Relaxed structures from a DFT study of SiF4 adsorbed on Co/Si-terminated CoSi2(110)

They can include metastable forms and reference structures, such as a clean host or a free molecule. Learned potentials proposed many of the starting structures, and made any amorphous part.

A slab (Co30F4Si61), relaxed in rev-vdW-DF2 with the first 54 atoms held:
95
Lattice="11.3475 0 0 -3.7825 10.6985 0 0 0 25" pbc="T T F"
Co 0 0 6
Si 6.935 0.446 6
Si 9.456 1.337 6
Co 5.043 1.783 6
Si 0.63 2.229 6
Si 3.152 3.12 6
Co -1.261 3.566 6
Si 5.674 4.012 6
Si 8.195 4.904 6
Co 3.783 5.349 6
Si -0.63 5.795 6
Si 1.891 6.687 6
Co -2.522 7.132 6
Si 4.413 7.578 6
Si 6.935 8.47 6
Co 2.522 8.915 6
Si -1.891 9.361 6
Si 0.63 10.253 6
Si 1.261 0.446 7.891
Co 8.195 0.892 7.891
Si 3.783 1.337 7.891
Si 6.304 2.229 7.891
Co 1.891 2.675 7.891
Si 8.826 3.12 7.891
Si 0 4.012 7.891
Co 6.935 4.458 7.891
Si 2.522 4.904 7.891
Si 5.043 5.795 7.891
Co 0.63 6.241 7.891
Si 7.565 6.687 7.891
Si -1.261 7.578 7.891
Co 5.674 8.024 7.891
Si 1.261 8.47 7.891
Si 3.782 9.361 7.891
Co -0.63 9.807 7.891
Si 6.304 10.253 7.891
Co 0 0 9.783
Si 6.935 0.446 9.783
Si 9.456 1.337 9.783
Co 5.043 1.783 9.783
Si 0.63 2.229 9.783
Si 3.152 3.12 9.783
Co -1.261 3.566 9.783
Si 5.674 4.012 9.783
Si 8.195 4.904 9.783
Co 3.783 5.349 9.783
Si -0.63 5.795 9.783
Si 1.891 6.687 9.783
Co -2.522 7.132 9.783
Si 4.413 7.578 9.783
Si 6.935 8.47 9.783
Co 2.522 8.915 9.783
Si -1.891 9.361 9.783
Si 0.63 10.253 9.783
Co 8.195 0.892 11.611
Co 6.935 4.458 11.613
Co 5.674 8.024 11.612
Si 1.244 0.441 11.697
Si 3.797 1.342 11.694
Si 6.303 2.229 11.695
Co 1.891 2.673 11.676
Si 8.828 3.121 11.695
Si -0.013 4.007 11.693
Si 2.536 4.906 11.693
Si 5.042 5.795 11.695
Co 0.631 6.241 11.681
Si 7.567 6.687 11.695
Si -1.276 7.575 11.693
Si 1.275 8.475 11.693
Si 3.781 9.362 11.695
Co -0.631 9.807 11.678
Si 6.307 10.253 11.697
Si 0.575 2.213 13.506
Si 3.209 3.137 13.505
Si -0.695 5.776 13.501
Si 1.957 6.707 13.501
Si -1.948 9.343 13.504
Si 0.688 10.271 13.505
Si 6.997 0.471 13.561
Si 9.394 1.315 13.553
Co 5.064 1.79 13.567
Co 10.068 3.559 13.565
Si 5.735 4.034 13.561
Si 8.136 4.88 13.562
Co 3.804 5.354 13.565
Co 8.804 7.127 13.567
Si 4.474 7.6 13.562
Si 6.872 8.444 13.559
Co 2.543 8.924 13.565
Co 7.542 10.691 13.572
F 4.89 9.727 16.817
F 7.331 10.556 16.769
F 9.193 1.531 17.148
Si 9.692 0.064 17.422
F 6.022 10.534 18.974

A slab (Co30F4Si61), relaxed in rev-vdW-DF2 with the first 54 atoms held:
95
Lattice="11.3475 0 0 -3.7825 10.6985 0 0 0 25" pbc="T T F"
Co 0 0 6
Si 6.935 0.446 6
Si 9.456 1.337 6
Co 5.043 1.783 6
Si 0.63 2.229 6
Si 3.152 3.12 6
Co -1.261 3.566 6
Si 5.674 4.012 6
Si 8.195 4.904 6
Co 3.783 5.349 6
Si -0.63 5.795 6
Si 1.891 6.687 6
Co -2.522 7.132 6
Si 4.413 7.578 6
Si 6.935 8.47 6
Co 2.522 8.915 6
Si -1.891 9.361 6
Si 0.63 10.253 6
Si 1.261 0.446 7.891
Co 8.195 0.892 7.891
Si 3.783 1.337 7.891
Si 6.304 2.229 7.891
Co 1.891 2.675 7.891
Si 8.826 3.12 7.891
Si 0 4.012 7.891
Co 6.935 4.458 7.891
Si 2.522 4.904 7.891
Si 5.043 5.795 7.891
Co 0.63 6.241 7.891
Si 7.565 6.687 7.891
Si -1.261 7.578 7.891
Co 5.674 8.024 7.891
Si 1.261 8.47 7.891
Si 3.782 9.361 7.891
Co -0.63 9.807 7.891
Si 6.304 10.253 7.891
Co 0 0 9.783
Si 6.935 0.446 9.783
Si 9.456 1.337 9.783
Co 5.043 1.783 9.783
Si 0.63 2.229 9.783
Si 3.152 3.12 9.783
Co -1.261 3.566 9.783
Si 5.674 4.012 9.783
Si 8.195 4.904 9.783
Co 3.783 5.349 9.783
Si -0.63 5.795 9.783
Si 1.891 6.687 9.783
Co -2.522 7.132 9.783
Si 4.413 7.578 9.783
Si 6.935 8.47 9.783
Co 2.522 8.915 9.783
Si -1.891 9.361 9.783
Si 0.63 10.253 9.783
Co 1.892 2.674 11.611
Co 0.63 6.241 11.611
Co -0.631 9.807 11.611
Si 1.26 0.446 11.695
Co 8.195 0.892 11.676
Si 3.784 1.336 11.695
Si 6.29 2.221 11.693
Si 8.842 3.121 11.693
Si 0 4.012 11.695
Co 6.935 4.457 11.688
Si 2.521 4.903 11.693
Si 5.029 5.791 11.69
Si 7.579 6.69 11.692
Si -1.262 7.579 11.696
Co 5.674 8.025 11.687
Si 1.261 8.47 11.695
Si 3.766 9.36 11.693
Si 6.318 10.261 11.693
Si 6.881 0.429 13.507
Si 9.511 1.354 13.508
Si 5.596 3.986 13.493
Si 8.273 4.926 13.49
Si 4.336 7.554 13.493
Si 7.01 8.497 13.49
Co 0.022 0.011 13.566
Co 5.022 1.771 13.565
Si 0.696 2.253 13.561
Si 3.089 3.094 13.565
Co -1.235 3.57 13.566
Co 3.757 5.341 13.562
Si -0.564 5.816 13.564
Si 1.826 6.665 13.565
Co -2.499 7.14 13.568
Co 2.497 8.912 13.566
Si -1.827 9.389 13.565
Si 0.564 10.228 13.562
F 6.829 5.065 16.776
F 5.973 7.493 16.776
F 8.505 7.021 16.857
Si 7.085 6.521 17.322
F 7.031 6.501 18.894

A slab (Co30F4Si61), relaxed in rev-vdW-DF2 with the first 54 atoms held:
95
Lattice="11.3475 0 0 -3.7825 10.6985 0 0 0 25" pbc="T T F"
Co 0 0 6
Si 6.935 0.446 6
Si 9.456 1.337 6
Co 5.043 1.783 6
Si 0.63 2.229 6
Si 3.152 3.12 6
Co -1.261 3.566 6
Si 5.674 4.012 6
Si 8.195 4.904 6
Co 3.783 5.349 6
Si -0.63 5.795 6
Si 1.891 6.687 6
Co -2.522 7.132 6
Si 4.413 7.578 6
Si 6.935 8.47 6
Co 2.522 8.915 6
Si -1.891 9.361 6
Si 0.63 10.253 6
Si 1.261 0.446 7.891
Co 8.195 0.892 7.891
Si 3.783 1.337 7.891
Si 6.304 2.229 7.891
Co 1.891 2.675 7.891
Si 8.826 3.12 7.891
Si 0 4.012 7.891
Co 6.935 4.458 7.891
Si 2.522 4.904 7.891
Si 5.043 5.795 7.891
Co 0.63 6.241 7.891
Si 7.565 6.687 7.891
Si -1.261 7.578 7.891
Co 5.674 8.024 7.891
Si 1.261 8.47 7.891
Si 3.782 9.361 7.891
Co -0.63 9.807 7.891
Si 6.304 10.253 7.891
Co 0 0 9.783
Si 6.935 0.446 9.783
Si 9.456 1.337 9.783
Co 5.043 1.783 9.783
Si 0.63 2.229 9.783
Si 3.152 3.12 9.783
Co -1.261 3.566 9.783
Si 5.674 4.012 9.783
Si 8.195 4.904 9.783
Co 3.783 5.349 9.783
Si -0.63 5.795 9.783
Si 1.891 6.687 9.783
Co -2.522 7.132 9.783
Si 4.413 7.578 9.783
Si 6.935 8.47 9.783
Co 2.522 8.915 9.783
Si -1.891 9.361 9.783
Si 0.63 10.253 9.783
Co 1.891 2.674 11.612
Co 0.63 6.241 11.614
Co -0.63 9.806 11.611
Si 1.258 0.445 11.697
Co 8.196 0.891 11.677
Si 3.784 1.337 11.695
Si 6.29 2.224 11.693
Si 8.841 3.124 11.693
Si -0.002 4.012 11.695
Co 6.934 4.458 11.681
Si 2.523 4.903 11.695
Si 5.029 5.793 11.693
Si 7.578 6.691 11.693
Si -1.263 7.577 11.695
Co 5.674 8.025 11.676
Si 1.263 8.47 11.695
Si 3.768 9.357 11.694
Si 6.32 10.257 11.697
Si 6.877 0.427 13.505
Si 9.512 1.355 13.504
Si 5.609 3.991 13.501
Si 8.259 4.923 13.501
Si 4.357 7.562 13.506
Si 6.989 8.486 13.506
Co 0.022 0.007 13.573
Co 5.022 1.775 13.565
Si 0.692 2.255 13.559
Si 3.092 3.099 13.561
Co -1.239 3.572 13.567
Co 3.761 5.344 13.566
Si -0.571 5.818 13.562
Si 1.83 6.665 13.561
Co -2.503 7.14 13.566
Co 2.501 8.909 13.567
Si -1.829 9.383 13.552
Si 0.568 10.228 13.561
F 0.256 0.11 16.766
F 2.671 1.013 16.819
F -1.556 9.195 17.149
Si -2.101 10.646 17.422
F 1.56 0.173 18.974

A slab (Co30F4Si61), relaxed in rev-vdW-DF2 with the first 54 atoms held:
95
Lattice="11.3475 0 0 -3.7825 10.6985 0 0 0 25" pbc="T T F"
Co 0 0 6
Si 6.935 0.446 6
Si 9.456 1.337 6
Co 5.043 1.783 6
Si 0.63 2.229 6
Si 3.152 3.12 6
Co -1.261 3.566 6
Si 5.674 4.012 6
Si 8.195 4.904 6
Co 3.783 5.349 6
Si -0.63 5.795 6
Si 1.891 6.687 6
Co -2.522 7.132 6
Si 4.413 7.578 6
Si 6.935 8.47 6
Co 2.522 8.915 6
Si -1.891 9.361 6
Si 0.63 10.253 6
Si 1.261 0.446 7.891
Co 8.195 0.892 7.891
Si 3.783 1.337 7.891
Si 6.304 2.229 7.891
Co 1.891 2.675 7.891
Si 8.826 3.12 7.891
Si 0 4.012 7.891
Co 6.935 4.458 7.891
Si 2.522 4.904 7.891
Si 5.043 5.795 7.891
Co 0.63 6.241 7.891
Si 7.565 6.687 7.891
Si -1.261 7.578 7.891
Co 5.674 8.024 7.891
Si 1.261 8.47 7.891
Si 3.782 9.361 7.891
Co -0.63 9.807 7.891
Si 6.304 10.253 7.891
Co 0 0 9.783
Si 6.935 0.446 9.783
Si 9.456 1.337 9.783
Co 5.043 1.783 9.783
Si 0.63 2.229 9.783
Si 3.152 3.12 9.783
Co -1.261 3.566 9.783
Si 5.674 4.012 9.783
Si 8.195 4.904 9.783
Co 3.783 5.349 9.783
Si -0.63 5.795 9.783
Si 1.891 6.687 9.783
Co -2.522 7.132 9.783
Si 4.413 7.578 9.783
Si 6.935 8.47 9.783
Co 2.522 8.915 9.783
Si -1.891 9.361 9.783
Si 0.63 10.253 9.783
Co 1.892 2.674 11.612
Co 0.631 6.24 11.614
Co -0.63 9.807 11.611
Si 1.26 0.446 11.695
Co 8.195 0.893 11.676
Si 3.785 1.338 11.697
Si 6.288 2.224 11.696
Si 8.84 3.124 11.694
Si -0.002 4.011 11.695
Co 6.934 4.457 11.678
Si 2.523 4.903 11.695
Si 5.029 5.79 11.693
Si 7.58 6.69 11.693
Si -1.262 7.578 11.695
Co 5.674 8.024 11.681
Si 1.263 8.469 11.695
Si 3.768 9.358 11.693
Si 6.318 10.258 11.693
Si 6.881 0.428 13.506
Si 9.512 1.355 13.506
Si 5.616 3.995 13.504
Si 8.254 4.922 13.504
Si 4.35 7.558 13.501
Si 6.999 8.49 13.501
Co 0.02 0.009 13.565
Co 5.021 1.776 13.572
Si 0.69 2.254 13.561
Si 3.089 3.099 13.559
Co -1.24 3.573 13.566
Co 3.762 5.341 13.567
Si -0.57 5.817 13.561
Si 1.832 6.665 13.562
Co -2.5 7.139 13.565
Co 2.502 8.91 13.566
Si -1.83 9.385 13.562
Si 0.569 10.228 13.553
F 2.289 0.977 16.814
F 4.758 1.717 16.778
F 0.379 9.939 17.153
Si 3.717 0.725 17.425
F 3.668 0.976 18.978

A slab (Co30F4Si61), relaxed in rev-vdW-DF2 with the first 54 atoms held:
95
Lattice="11.3475 0 0 -3.7825 10.6985 0 0 0 25" pbc="T T F"
Co 0 0 6
Si 6.935 0.446 6
Si 9.456 1.337 6
Co 5.043 1.783 6
Si 0.63 2.229 6
Si 3.152 3.12 6
Co -1.261 3.566 6
Si 5.674 4.012 6
Si 8.195 4.904 6
Co 3.783 5.349 6
Si -0.63 5.795 6
Si 1.891 6.687 6
Co -2.522 7.132 6
Si 4.413 7.578 6
Si 6.935 8.47 6
Co 2.522 8.915 6
Si -1.891 9.361 6
Si 0.63 10.253 6
Si 1.261 0.446 7.891
Co 8.195 0.892 7.891
Si 3.783 1.337 7.891
Si 6.304 2.229 7.891
Co 1.891 2.675 7.891
Si 8.826 3.12 7.891
Si 0 4.012 7.891
Co 6.935 4.458 7.891
Si 2.522 4.904 7.891
Si 5.043 5.795 7.891
Co 0.63 6.241 7.891
Si 7.565 6.687 7.891
Si -1.261 7.578 7.891
Co 5.674 8.024 7.891
Si 1.261 8.47 7.891
Si 3.782 9.361 7.891
Co -0.63 9.807 7.891
Si 6.304 10.253 7.891
Co 0 0 9.783
Si 6.935 0.446 9.783
Si 9.456 1.337 9.783
Co 5.043 1.783 9.783
Si 0.63 2.229 9.783
Si 3.152 3.12 9.783
Co -1.261 3.566 9.783
Si 5.674 4.012 9.783
Si 8.195 4.904 9.783
Co 3.783 5.349 9.783
Si -0.63 5.795 9.783
Si 1.891 6.687 9.783
Co -2.522 7.132 9.783
Si 4.413 7.578 9.783
Si 6.935 8.47 9.783
Co 2.522 8.915 9.783
Si -1.891 9.361 9.783
Si 0.63 10.253 9.783
Co 1.891 2.674 11.612
Co 0.63 6.241 11.614
Co -0.631 9.806 11.611
Si 1.258 0.445 11.697
Co 8.196 0.891 11.677
Si 3.784 1.337 11.695
Si 6.29 2.224 11.693
Si 8.84 3.124 11.693
Si -0.002 4.012 11.695
Co 6.934 4.458 11.681
Si 2.523 4.903 11.695
Si 5.029 5.793 11.693
Si 7.578 6.691 11.693
Si -1.263 7.577 11.695
Co 5.674 8.025 11.677
Si 1.262 8.47 11.695
Si 3.768 9.357 11.694
Si 6.32 10.258 11.696
Si 6.876 0.427 13.505
Si 9.512 1.356 13.503
Si 5.609 3.991 13.501
Si 8.259 4.923 13.501
Si 4.356 7.562 13.505
Si 6.99 8.486 13.506
Co 0.022 0.008 13.571
Co 5.022 1.775 13.565
Si 0.692 2.255 13.558
Si 3.091 3.099 13.562
Co -1.239 3.572 13.567
Co 3.761 5.345 13.566
Si -0.571 5.818 13.562
Si 1.83 6.665 13.561
Co -2.503 7.14 13.565
Co 2.501 8.909 13.567
Si -1.83 9.384 13.554
Si 0.568 10.228 13.562
F 0.127 0.2 16.754
F 2.577 1 16.818
F -1.761 9.206 17.165
Si -2.244 10.682 17.422
F 1.415 0.227 18.971
